Relaxed structures: P63/mcm Nb5N6(0001) on Pnma Fe3C(010)

2 cells of Nb5N6(0001) on 2 of Fe3C(010), with [11-20] along [100]; the film is strained by +0.8% and −0.6% in the plane and +0.1% along its normal. The learned potential PET-MAD placed the film on the substrate, for up to three pairs of terminations. DFT then relaxed up to 6 Å on each side of the interface, with the rest of the substrate held and the rest of the film rigid, and the same atoms of each slab alone.

The interface (16 C, 48 Fe, 36 N and 30 Nb atoms), relaxed in r2SCAN+rVV10:
130
Lattice="0 5.1679 0 -9.0766 0 0 0 0 43.2" pbc="T T F"
Fe -8.339 1.679 7.518
Fe -3.801 1.679 7.518
Fe -7.545 4.263 7.518
Fe -3.007 4.263 7.518
C -7.091 0.647 8.748
C -2.552 0.647 8.748
Fe -6.068 2.386 8.748
Fe -1.529 2.386 8.748
C -8.793 3.231 8.748
C -4.255 3.231 8.748
Fe -5.278 4.97 8.748
Fe -0.74 4.97 8.748
Fe -8.339 1.679 9.978
Fe -3.801 1.679 9.978
Fe -7.545 4.263 9.978
Fe -3.007 4.263 9.978
Fe -6.07 0.905 10.777
Fe -1.532 0.905 10.777
Fe -5.276 3.489 10.777
Fe -0.738 3.489 10.777
Fe -8.337 0.198 12.008
Fe -3.798 0.198 12.008
C -4.822 1.937 12.008
C -0.283 1.937 12.008
Fe -7.547 2.782 12.008
Fe -3.009 2.782 12.008
C -6.524 4.521 12.008
C -1.986 4.521 12.008
Fe -6.07 0.905 13.238
Fe -1.532 0.905 13.238
Fe -5.276 3.489 13.238
Fe -0.738 3.489 13.238
Fe -8.339 1.679 14.037
Fe -3.801 1.679 14.037
Fe -7.545 4.263 14.037
Fe -3.007 4.263 14.037
C -7.086 0.645 15.26
C -2.544 0.656 15.255
Fe -6.056 2.373 15.296
Fe -1.529 2.389 15.261
C -8.798 3.239 15.256
C -4.264 3.23 15.261
Fe -5.293 4.958 15.297
Fe -0.738 4.972 15.26
Fe -8.316 1.686 16.465
Fe -3.807 1.682 16.492
Fe -7.541 4.269 16.495
Fe -3.028 4.27 16.463
Fe -1.535 0.906 17.282
Fe -0.733 3.491 17.287
Fe -6.024 0.883 17.393
Fe -5.32 3.467 17.384
C -0.225 1.881 18.413
Fe -3.005 2.774 18.445
C -2.049 4.465 18.41
Fe -3.8 0.107 18.531
Fe -8.338 0.192 18.453
Fe -7.551 2.693 18.533
C -6.583 4.506 18.646
C -4.761 1.926 18.651
Fe -1.371 0.687 19.707
Fe -0.9 3.276 19.713
Fe -6 0.94 19.843
Fe -5.346 3.524 19.829
Nb -3.527 1.744 20.71
Nb -7.807 4.321 20.714
N -1.922 0.816 21.667
N -0.345 3.422 21.671
N -7.873 0.799 21.793
N -4.963 0.842 21.774
N -6.375 3.396 21.769
N -3.423 3.386 21.788
Nb -7.946 2.489 23.046
Nb -1.839 2.538 23.029
Nb -3.419 5.074 23.039
Nb -0.396 5.155 23.03
Nb -4.935 2.571 23.118
Nb -6.372 5.118 23.12
N -7.934 0.796 24.406
N -4.886 0.817 24.414
N -1.909 0.806 24.352
N -6.458 3.389 24.411
N -3.358 3.377 24.396
N -0.364 3.419 24.355
Nb -6.413 1.67 25.646
Nb -3.391 1.658 25.607
Nb -7.956 4.252 25.603
Nb -1.87 4.259 25.619
N -7.897 2.544 26.902
N -4.902 2.489 26.902
N -1.927 2.553 26.9
N -6.465 5.137 26.9
N -3.359 5.128 26.902
N -0.364 5.073 26.902
Nb -7.97 0.822 28.23
Nb -4.914 0.763 28.232
Nb -1.842 0.829 28.231
Nb -0.375 3.347 28.232
Nb -6.38 3.413 28.231
Nb -3.432 3.406 28.23
N -7.898 2.542 29.558
N -4.902 2.491 29.562
N -1.928 2.555 29.561
N -6.466 5.139 29.561
N -3.36 5.125 29.558
N -0.363 5.075 29.562
Nb -6.414 1.674 30.838
Nb -3.397 1.662 30.833
Nb -7.936 4.246 30.833
Nb -1.875 4.258 30.838
N -7.901 0.784 32.108
N -4.894 0.841 32.105
N -1.911 0.806 32.11
N -6.449 3.39 32.11
N -3.363 3.368 32.108
N -0.356 3.425 32.105
Nb -7.941 2.483 33.419
Nb -1.82 2.546 33.423
Nb -4.941 2.572 33.423
Nb -6.359 5.13 33.423
Nb -3.402 5.067 33.419
Nb -0.403 5.156 33.423
N -7.914 0.753 34.774
N -4.854 0.849 34.772
N -1.938 0.829 34.773
N -3.376 3.337 34.774
N -6.476 3.413 34.773
N -0.316 3.433 34.772
Nb -3.39 1.668 35.666
Nb -7.928 4.252 35.666

The strained slab of P63/mcm Nb5N6(0001) alone (36 N and 30 Nb atoms), relaxed in r2SCAN+rVV10:
66
Lattice="0 5.1679 0 -9.0766 0 0 0 0 28" pbc="T T F"
Nb -3.398 1.646 6.565
Nb -7.936 4.23 6.565
N -7.922 0.736 7.477
N -4.865 0.827 7.478
N -1.946 0.8 7.477
N -3.383 3.32 7.477
N -6.484 3.384 7.477
N -0.327 3.411 7.478
Nb -7.954 2.45 8.825
Nb -1.819 2.527 8.82
Nb -4.954 2.558 8.822
Nb -3.416 5.034 8.825
Nb -6.357 5.111 8.82
Nb -0.416 5.142 8.822
N -7.908 0.754 10.143
N -4.897 0.822 10.143
N -1.922 0.786 10.14
N -3.37 3.338 10.143
N -6.461 3.37 10.14
N -0.358 3.406 10.143
Nb -6.419 1.648 11.427
Nb -3.402 1.641 11.377
Nb -7.94 4.225 11.377
Nb -1.88 4.232 11.427
N -7.902 2.52 12.672
N -4.906 2.465 12.671
N -1.931 2.529 12.669
N -0.368 5.049 12.671
N -6.469 5.113 12.669
N -3.363 5.104 12.672
Nb -4.918 0.739 14.001
Nb -7.974 0.798 13.999
Nb -1.846 0.805 14.001
Nb -0.38 3.323 14.001
Nb -6.385 3.389 14.001
Nb -3.436 3.382 13.999
N -7.903 2.518 15.328
N -4.906 2.467 15.331
N -1.932 2.531 15.33
N -6.471 5.115 15.33
N -3.364 5.101 15.328
N -0.367 5.051 15.331
Nb -3.401 1.638 16.602
Nb -6.418 1.65 16.608
Nb -7.94 4.222 16.602
Nb -1.88 4.234 16.608
N -7.905 0.76 17.877
N -4.898 0.817 17.875
N -1.915 0.782 17.879
N -3.367 3.344 17.877
N -6.454 3.366 17.879
N -0.36 3.401 17.875
Nb -7.945 2.459 19.189
Nb -4.945 2.548 19.192
Nb -1.825 2.522 19.192
Nb -3.407 5.043 19.189
Nb -6.363 5.106 19.192
Nb -0.407 5.132 19.192
N -7.919 0.729 20.544
N -4.859 0.825 20.541
N -1.942 0.805 20.542
N -3.381 3.313 20.544
N -6.48 3.389 20.542
N -0.32 3.409 20.541
Nb -3.394 1.644 21.435
Nb -7.932 4.228 21.435

The interface (16 C, 48 Fe, 36 N and 30 Nb atoms), relaxed in r2SCAN+rVV10:
130
Lattice="0 5.1679 0 -9.0766 0 0 0 0 43.2" pbc="T T F"
C -7.091 0.647 7.533
C -2.552 0.647 7.533
Fe -6.068 2.386 7.533
Fe -1.529 2.386 7.533
C -8.793 3.231 7.533
C -4.255 3.231 7.533
Fe -5.278 4.97 7.533
Fe -0.74 4.97 7.533
Fe -8.339 1.679 8.763
Fe -3.801 1.679 8.763
Fe -7.545 4.263 8.763
Fe -3.007 4.263 8.763
Fe -6.07 0.905 9.562
Fe -1.532 0.905 9.562
Fe -5.276 3.489 9.562
Fe -0.738 3.489 9.562
Fe -8.337 0.198 10.793
Fe -3.798 0.198 10.793
C -4.822 1.937 10.793
C -0.283 1.937 10.793
Fe -7.547 2.782 10.793
Fe -3.009 2.782 10.793
C -6.524 4.521 10.793
C -1.986 4.521 10.793
Fe -6.07 0.905 12.023
Fe -1.532 0.905 12.023
Fe -5.276 3.489 12.023
Fe -0.738 3.489 12.023
Fe -8.339 1.679 12.822
Fe -3.801 1.679 12.822
Fe -7.545 4.263 12.822
Fe -3.007 4.263 12.822
C -7.091 0.647 14.053
C -2.552 0.647 14.053
Fe -6.068 2.386 14.053
Fe -1.529 2.386 14.053
C -8.793 3.231 14.053
C -4.255 3.231 14.053
Fe -5.278 4.97 14.053
Fe -0.74 4.97 14.053
Fe -8.362 1.649 15.291
Fe -3.783 1.682 15.306
Fe -7.52 4.246 15.284
Fe -3.02 4.272 15.288
Fe -6.092 0.946 16.032
Fe -0.7 3.522 16.022
Fe -1.527 0.895 16.092
Fe -5.262 3.472 16.109
C -0.251 1.896 17.23
C -6.567 4.483 17.167
C -2.011 4.48 17.202
C -4.771 1.882 17.299
Fe -3.742 0.17 17.441
Fe -7.589 2.769 17.409
Fe -3.061 2.805 17.407
Fe -8.303 0.16 17.465
Fe -5.978 0.754 18.395
Fe -0.875 3.362 18.39
Fe -1.384 0.783 18.536
Fe -5.501 3.374 18.575
Fe -7.996 1.789 19.537
Fe -3.552 1.779 19.461
Fe -8.005 4.366 19.739
Fe -3.48 4.357 19.722
Nb -5.733 0.238 20.771
Nb -1.214 2.755 20.76
N -8.77 1.865 21.686
N -2.73 1.878 21.723
N -7.26 4.478 21.695
N -4.204 4.452 21.694
N -5.717 1.875 21.817
N -1.188 4.422 21.802
Nb -5.75 3.549 23.049
Nb -7.283 1.049 23.069
Nb -4.165 1.012 23.075
Nb -1.215 0.95 23.052
Nb -8.711 3.592 23.062
Nb -2.74 3.622 23.075
N -5.71 1.849 24.41
N -8.79 1.863 24.378
N -2.692 1.886 24.395
N -4.252 4.448 24.383
N -1.167 4.427 24.406
N -7.234 4.48 24.382
Nb -8.748 0.147 25.65
Nb -5.734 0.135 25.608
Nb -4.211 2.729 25.649
Nb -1.196 2.717 25.606
N -7.237 0.959 26.905
N -4.261 1.023 26.903
N -1.155 1.014 26.906
N -2.698 3.543 26.905
N -8.8 3.607 26.903
N -5.694 3.598 26.906
Nb -2.71 1.817 28.235
Nb -8.715 1.883 28.235
Nb -5.766 1.876 28.233
Nb -7.248 4.401 28.235
Nb -4.177 4.467 28.235
Nb -1.228 4.46 28.233
N -7.236 0.961 29.565
N -4.263 1.025 29.564
N -1.157 1.012 29.562
N -2.698 3.545 29.565
N -8.801 3.609 29.564
N -5.695 3.595 29.562
Nb -8.748 0.144 30.842
Nb -5.732 0.132 30.836
Nb -4.21 2.728 30.842
Nb -1.194 2.716 30.836
N -5.697 1.838 32.111
N -8.784 1.86 32.113
N -2.69 1.895 32.109
N -4.246 4.444 32.113
N -1.159 4.422 32.111
N -7.229 4.479 32.109
Nb -7.276 1.042 33.426
Nb -4.155 1.016 33.427
Nb -1.199 0.953 33.423
Nb -5.737 3.537 33.423
Nb -8.694 3.6 33.427
Nb -2.737 3.626 33.426
N -5.711 1.807 34.778
N -8.811 1.883 34.776
N -2.651 1.903 34.775
N -1.173 4.391 34.778
N -7.189 4.487 34.775
N -4.273 4.467 34.776
Nb -5.725 0.138 35.669
Nb -1.186 2.722 35.669

The interface (16 C, 48 Fe, 36 N and 30 Nb atoms), relaxed in r2SCAN+rVV10:
130
Lattice="0 5.1679 0 -9.0766 0 0 0 0 43.2" pbc="T T F"
Fe -6.07 0.905 7.375
Fe -1.532 0.905 7.375
Fe -5.276 3.489 7.375
Fe -0.738 3.489 7.375
Fe -8.339 1.679 8.174
Fe -3.801 1.679 8.174
Fe -7.545 4.263 8.174
Fe -3.007 4.263 8.174
C -7.091 0.647 9.405
C -2.552 0.647 9.405
Fe -6.068 2.386 9.405
Fe -1.529 2.386 9.405
C -8.793 3.231 9.405
C -4.255 3.231 9.405
Fe -5.278 4.97 9.405
Fe -0.74 4.97 9.405
Fe -8.339 1.679 10.635
Fe -3.801 1.679 10.635
Fe -7.545 4.263 10.635
Fe -3.007 4.263 10.635
Fe -6.07 0.905 11.434
Fe -1.532 0.905 11.434
Fe -5.276 3.489 11.434
Fe -0.738 3.489 11.434
Fe -8.337 0.198 12.664
Fe -3.798 0.198 12.664
C -4.822 1.937 12.664
C -0.283 1.937 12.664
Fe -7.547 2.782 12.664
Fe -3.009 2.782 12.664
C -6.524 4.521 12.664
C -1.986 4.521 12.664
Fe -6.07 0.905 13.895
Fe -1.532 0.905 13.895
Fe -5.276 3.489 13.895
Fe -0.738 3.489 13.895
Fe -8.342 1.697 14.703
Fe -3.813 1.669 14.689
Fe -2.991 4.248 14.688
Fe -7.544 4.282 14.703
C -2.61 0.616 15.889
C -7.03 0.681 15.912
C -4.195 3.201 15.899
C -8.854 3.265 15.914
Fe -6.014 2.43 15.987
Fe -1.574 2.378 15.981
Fe -5.23 4.965 15.97
Fe -0.792 5.015 15.994
Fe -8.325 1.696 17.12
Fe -7.558 4.284 17.118
Fe -3.741 1.674 17.172
Fe -3.052 4.261 17.17
Fe -6.089 0.917 17.943
Fe -0.711 3.502 17.953
Fe -1.538 0.903 18.2
Fe -5.256 3.489 18.171
C -4.7 1.791 18.919
C -0.144 1.96 18.939
C -2.108 4.368 18.925
C -6.644 4.542 18.933
Fe -8.346 0.237 19.212
Fe -7.515 2.819 19.194
Fe -3.729 0.13 19.394
Fe -3.095 2.728 19.433
Nb -5.859 0.958 20.694
Nb -0.94 3.537 20.697
N -4.259 0.056 21.604
N -2.561 2.662 21.603
N -7.222 0.086 21.841
N -8.677 2.638 21.847
N -5.725 2.583 21.777
N -1.052 5.163 21.789
Nb -1.155 1.708 23.035
Nb -4.113 1.758 22.987
Nb -5.692 4.293 23.026
Nb -2.684 4.376 22.984
Nb -7.219 1.801 23.126
Nb -8.638 4.349 23.128
N -4.176 0.032 24.329
N -2.653 2.643 24.328
N -7.162 0.044 24.436
N -1.14 0.022 24.403
N -8.742 2.606 24.433
N -5.627 2.599 24.387
Nb -5.655 0.878 25.582
Nb -4.149 3.486 25.599
Nb -1.168 3.478 25.566
Nb -8.699 0.889 25.666
N -7.181 1.709 26.892
N -4.206 1.773 26.89
N -1.1 1.764 26.893
N -5.638 4.348 26.893
N -2.643 4.293 26.892
N -8.744 4.357 26.89
Nb -4.121 0.049 28.222
Nb -1.173 0.042 28.22
Nb -8.66 2.633 28.222
Nb -5.711 2.626 28.22
Nb -2.655 2.567 28.222
Nb -7.193 5.151 28.222
N -1.101 1.762 29.549
N -5.639 4.346 29.549
N -7.181 1.711 29.552
N -4.207 1.775 29.551
N -2.643 4.295 29.552
N -8.746 4.359 29.551
Nb -8.693 0.894 30.829
Nb -5.676 0.882 30.823
Nb -4.155 3.478 30.829
Nb -1.138 3.466 30.823
N -4.19 0.026 32.1
N -1.104 0.004 32.098
N -7.173 0.061 32.096
N -8.729 2.61 32.1
N -5.642 2.588 32.098
N -2.635 2.645 32.096
Nb -1.143 1.703 33.409
Nb -7.22 1.792 33.413
Nb -4.1 1.766 33.413
Nb -8.638 4.35 33.413
Nb -5.682 4.287 33.409
Nb -2.682 4.376 33.413
N -4.217 0.049 34.763
N -7.134 0.069 34.762
N -8.755 2.633 34.763
N -5.655 2.557 34.764
N -2.595 2.653 34.762
N -1.117 5.141 34.764
Nb -5.669 0.888 35.656
Nb -1.131 3.472 35.656
